Relaxed structures: Pt(111) on Hf-ended SrHfO3(101) (orthorhombic perovskite structure)

The metal film is strained to fit the substrate, and the learned potential PET-MAD placed it. DFT then relaxed the substrate's upper half and the film's two nearest planes, with the rest of the film rigid.

The substrate's slab alone (24 Hf, 72 O and 24 Sr atoms), relaxed in r2SCAN+rVV10:
120
Lattice="0 -8.1393 0 16.3127 0 0 0 0 30.8878" pbc="T T F"
O 6.045 -7.808 5.519
O 14.201 -7.808 5.519
O 6.045 -4.402 5.519
O 14.201 -4.402 5.519
O 2.281 -3.724 5.5
O 10.437 -3.724 5.5
O 2.281 -0.348 5.5
O 10.438 -0.348 5.5
Sr 0.369 -2.035 5.574
Sr 4.061 -2.036 5.59
Sr 8.526 -2.035 5.574
Sr 12.217 -2.036 5.59
Sr 4.154 -6.105 5.717
Sr 7.92 -6.105 5.688
Sr 12.31 -6.105 5.717
Sr 16.077 -6.105 5.688
O 1.788 -6.105 7.154
O 9.945 -6.105 7.154
O 0.062 -3.698 7.348
O 8.219 -3.698 7.348
O 0.062 -0.373 7.348
O 8.219 -0.373 7.348
O 5.749 -2.035 7.35
O 13.905 -2.035 7.35
Hf 2.1 -8.119 7.498
Hf 10.256 -8.119 7.498
Hf 2.1 -4.091 7.498
Hf 6.171 -4.058 7.513
Hf 10.256 -4.091 7.498
Hf 14.327 -4.058 7.513
Hf 6.171 -0.013 7.513
Hf 14.327 -0.013 7.513
O 4.136 -7.763 7.739
O 12.293 -7.763 7.739
O 4.136 -4.447 7.739
O 12.293 -4.447 7.739
O 6.572 -6.105 7.79
O 14.728 -6.105 7.79
O 2.399 -2.035 7.832
O 10.555 -2.035 7.832
Sr 0.141 -2.035 9.475
Sr 4.247 -2.035 9.549
Sr 8.297 -2.035 9.475
Sr 12.403 -2.035 9.549
O 1.866 -7.838 9.585
O 10.022 -7.838 9.585
O 1.866 -4.372 9.585
O 10.022 -4.372 9.585
O 6.409 -3.755 9.592
O 14.565 -3.755 9.592
O 6.409 -0.316 9.592
O 14.565 -0.316 9.592
Sr 4.013 -6.105 9.701
Sr 8.139 -6.105 9.743
Sr 12.169 -6.105 9.701
Sr 16.295 -6.105 9.743
O 5.949 -6.105 11.27
O 14.102 -6.105 11.275
O 4.132 -3.787 11.399
O 12.288 -3.783 11.382
O 1.768 -2.035 11.365
O 9.924 -2.035 11.377
O 4.131 -0.284 11.396
O 12.287 -0.287 11.385
Hf 2.082 -4.063 11.612
Hf 6.183 -4.064 11.607
Hf 10.241 -4.065 11.609
Hf 14.336 -4.065 11.604
Hf 2.082 -0.007 11.613
Hf 6.182 -0.006 11.608
Hf 10.24 -0.006 11.609
Hf 14.337 -0.006 11.604
O 0.052 -7.831 11.867
O 8.211 -7.832 11.862
O 2.426 -6.105 11.897
O 10.586 -6.105 11.89
O 0.051 -4.379 11.867
O 8.213 -4.378 11.862
O 6.388 -2.035 12.014
O 14.546 -2.035 12.002
O 5.933 -7.824 13.662
O 14.059 -7.849 13.66
O 5.939 -4.387 13.662
O 14.056 -4.361 13.659
O 2.288 -3.728 13.674
O 10.477 -3.75 13.673
Sr 4.247 -2.036 13.688
Sr 12.404 -2.033 13.658
O 2.291 -0.343 13.674
O 10.47 -0.322 13.673
Sr 0.013 -6.105 13.849
Sr 8.173 -6.105 13.835
Sr 0.098 -2.036 13.751
Sr 8.264 -2.034 13.764
Sr 4.056 -6.101 13.871
Sr 12.209 -6.107 13.869
O 10.184 -6.106 15.441
O 0.043 -4.021 15.394
O 8.209 -4.03 15.396
O 6.155 -2.035 15.409
O 14.294 -2.035 15.395
O 0.046 -0.052 15.392
O 8.205 -0.041 15.397
O 2.031 -6.105 15.458
Hf 6.146 -8.104 15.591
Hf 14.297 -8.108 15.588
Hf 6.151 -4.108 15.589
Hf 14.293 -4.099 15.588
Hf 2.102 -4.005 15.609
Hf 10.27 -4.013 15.607
Hf 2.103 -0.065 15.609
Hf 10.264 -0.058 15.61
O 4.128 -8.097 15.768
O 12.281 -8.071 15.825
O 4.125 -4.117 15.762
O 12.284 -4.142 15.826
O 6.283 -6.105 15.93
O 14.466 -6.107 15.88
O 2.045 -2.036 16.044
O 10.201 -2.035 15.999

The substrate's slab alone (24 Hf, 72 O and 24 Sr atoms), relaxed in r2SCAN+rVV10:
120
Lattice="0 -8.1393 0 16.3127 0 0 0 0 30.8878" pbc="T T F"
O 6.045 -7.808 5.519
O 14.201 -7.808 5.519
O 6.045 -4.402 5.519
O 14.201 -4.402 5.519
O 2.281 -3.724 5.5
O 10.437 -3.724 5.5
O 2.281 -0.348 5.5
O 10.438 -0.348 5.5
Sr 0.369 -2.035 5.574
Sr 4.061 -2.036 5.59
Sr 8.526 -2.035 5.574
Sr 12.217 -2.036 5.59
Sr 4.154 -6.105 5.717
Sr 7.92 -6.105 5.688
Sr 12.31 -6.105 5.717
Sr 16.077 -6.105 5.688
O 1.788 -6.105 7.154
O 9.945 -6.105 7.154
O 0.062 -3.698 7.348
O 8.219 -3.698 7.348
O 0.062 -0.373 7.348
O 8.219 -0.373 7.348
O 5.749 -2.035 7.35
O 13.905 -2.035 7.35
Hf 2.1 -8.119 7.498
Hf 10.256 -8.119 7.498
Hf 2.1 -4.091 7.498
Hf 6.171 -4.058 7.513
Hf 10.256 -4.091 7.498
Hf 14.327 -4.058 7.513
Hf 6.171 -0.013 7.513
Hf 14.327 -0.013 7.513
O 4.136 -7.763 7.739
O 12.293 -7.763 7.739
O 4.136 -4.447 7.739
O 12.293 -4.447 7.739
O 6.572 -6.105 7.79
O 14.728 -6.105 7.79
O 2.399 -2.035 7.832
O 10.555 -2.035 7.832
Sr 0.141 -2.035 9.475
Sr 4.247 -2.035 9.549
Sr 8.297 -2.035 9.475
Sr 12.403 -2.035 9.549
O 1.866 -7.838 9.585
O 10.022 -7.838 9.585
O 1.866 -4.372 9.585
O 10.022 -4.372 9.585
O 6.409 -3.755 9.592
O 14.565 -3.755 9.592
O 6.409 -0.316 9.592
O 14.565 -0.316 9.592
Sr 4.013 -6.105 9.701
Sr 8.139 -6.105 9.743
Sr 12.169 -6.105 9.701
Sr 16.295 -6.105 9.743
O 5.948 -6.104 11.267
O 14.104 -6.104 11.267
O 4.13 -3.784 11.391
O 12.287 -3.784 11.391
O 1.767 -2.034 11.365
O 9.923 -2.034 11.365
O 4.131 -0.284 11.391
O 12.287 -0.284 11.391
Hf 2.083 -4.062 11.611
Hf 6.18 -4.064 11.605
Hf 10.239 -4.062 11.611
Hf 14.337 -4.064 11.605
Hf 2.082 -0.006 11.611
Hf 6.18 -0.004 11.605
Hf 10.239 -0.006 11.611
Hf 14.337 -0.004 11.605
O 0.053 -7.83 11.862
O 8.209 -7.83 11.862
O 2.426 -6.104 11.901
O 10.583 -6.104 11.901
O 0.053 -4.377 11.862
O 8.209 -4.377 11.862
O 6.386 -2.034 12.009
O 14.542 -2.034 12.009
O 5.926 -7.823 13.66
O 14.083 -7.823 13.66
O 5.925 -4.379 13.66
O 14.082 -4.379 13.66
O 2.293 -3.724 13.673
O 10.45 -3.724 13.673
Sr 4.247 -2.034 13.676
Sr 12.404 -2.034 13.676
O 2.293 -0.345 13.673
O 10.449 -0.345 13.673
Sr 0.014 -6.103 13.838
Sr 8.171 -6.103 13.838
Sr 0.102 -2.034 13.752
Sr 8.259 -2.034 13.752
Sr 4.054 -6.103 13.876
Sr 12.21 -6.103 13.876
O 2.031 -6.103 15.45
O 10.187 -6.103 15.45
O 0.045 -4.026 15.396
O 8.202 -4.026 15.396
O 6.15 -2.033 15.4
O 14.306 -2.033 15.4
O 0.045 -0.04 15.395
O 8.202 -0.04 15.395
Hf 6.145 -8.102 15.587
Hf 14.302 -8.102 15.587
Hf 6.145 -4.102 15.588
Hf 14.302 -4.102 15.588
Hf 2.103 -4.004 15.609
Hf 10.259 -4.004 15.609
Hf 2.103 -0.063 15.608
Hf 10.259 -0.063 15.608
O 4.123 -8.089 15.78
O 12.279 -8.089 15.78
O 4.123 -4.116 15.782
O 12.279 -4.116 15.782
O 6.285 -6.102 15.916
O 14.442 -6.102 15.916
O 2.033 -2.033 16.039
O 10.189 -2.033 16.039

The strained film alone (84 Pt atoms), relaxed in r2SCAN+rVV10:
84
Lattice="0 -8.1393 0 16.3127 0 0 0 0 30.8878" pbc="T T F"
Pt 0.553 -7.972 17.884
Pt 5.213 -7.584 17.884
Pt 9.874 -7.196 17.884
Pt 14.535 -6.809 17.884
Pt 2.883 -6.421 17.884
Pt 7.544 -6.034 17.884
Pt 12.205 -5.646 17.884
Pt 0.553 -5.258 17.884
Pt 5.213 -4.871 17.884
Pt 9.874 -4.483 17.884
Pt 14.535 -4.096 17.884
Pt 2.883 -3.708 17.884
Pt 7.544 -3.321 17.884
Pt 12.205 -2.933 17.884
Pt 0.553 -2.545 17.884
Pt 5.213 -2.158 17.884
Pt 9.874 -1.77 17.884
Pt 14.535 -1.383 17.884
Pt 2.883 -0.995 17.884
Pt 7.544 -0.607 17.884
Pt 12.205 -0.22 17.884
Pt 10.896 -8.033 20.279
Pt 15.557 -7.646 20.279
Pt 3.905 -7.258 20.279
Pt 8.566 -6.87 20.279
Pt 13.226 -6.483 20.279
Pt 1.574 -6.095 20.279
Pt 6.235 -5.708 20.279
Pt 10.896 -5.32 20.279
Pt 15.557 -4.933 20.279
Pt 3.905 -4.545 20.279
Pt 8.566 -4.157 20.279
Pt 13.226 -3.77 20.279
Pt 1.574 -3.382 20.279
Pt 6.235 -2.995 20.279
Pt 10.896 -2.607 20.279
Pt 15.557 -2.219 20.279
Pt 3.905 -1.832 20.279
Pt 8.566 -1.444 20.279
Pt 13.226 -1.057 20.279
Pt 1.574 -0.669 20.279
Pt 6.235 -0.282 20.279
Pt 4.93 -8.085 22.639
Pt 9.591 -7.698 22.639
Pt 14.252 -7.31 22.639
Pt 2.6 -6.922 22.639
Pt 7.261 -6.535 22.639
Pt 11.921 -6.147 22.639
Pt 0.27 -5.76 22.639
Pt 4.93 -5.372 22.639
Pt 9.591 -4.984 22.639
Pt 14.252 -4.597 22.639
Pt 2.6 -4.209 22.639
Pt 7.261 -3.822 22.639
Pt 11.921 -3.434 22.639
Pt 0.27 -3.047 22.639
Pt 4.93 -2.659 22.639
Pt 9.591 -2.271 22.639
Pt 14.252 -1.884 22.639
Pt 2.6 -1.496 22.639
Pt 7.261 -1.109 22.639
Pt 11.921 -0.721 22.639
Pt 0.27 -0.334 22.639
Pt 8.038 -7.827 24.906
Pt 12.698 -7.439 24.906
Pt 1.046 -7.052 24.906
Pt 5.707 -6.664 24.906
Pt 10.368 -6.276 24.906
Pt 15.029 -5.889 24.906
Pt 3.377 -5.501 24.906
Pt 8.038 -5.114 24.906
Pt 12.698 -4.726 24.906
Pt 1.046 -4.338 24.906
Pt 5.707 -3.951 24.906
Pt 10.368 -3.563 24.906
Pt 15.029 -3.176 24.906
Pt 3.377 -2.788 24.906
Pt 8.038 -2.401 24.906
Pt 12.698 -2.013 24.906
Pt 1.046 -1.625 24.906
Pt 5.707 -1.238 24.906
Pt 10.368 -0.85 24.906
Pt 15.029 -0.463 24.906
Pt 3.377 -0.075 24.906
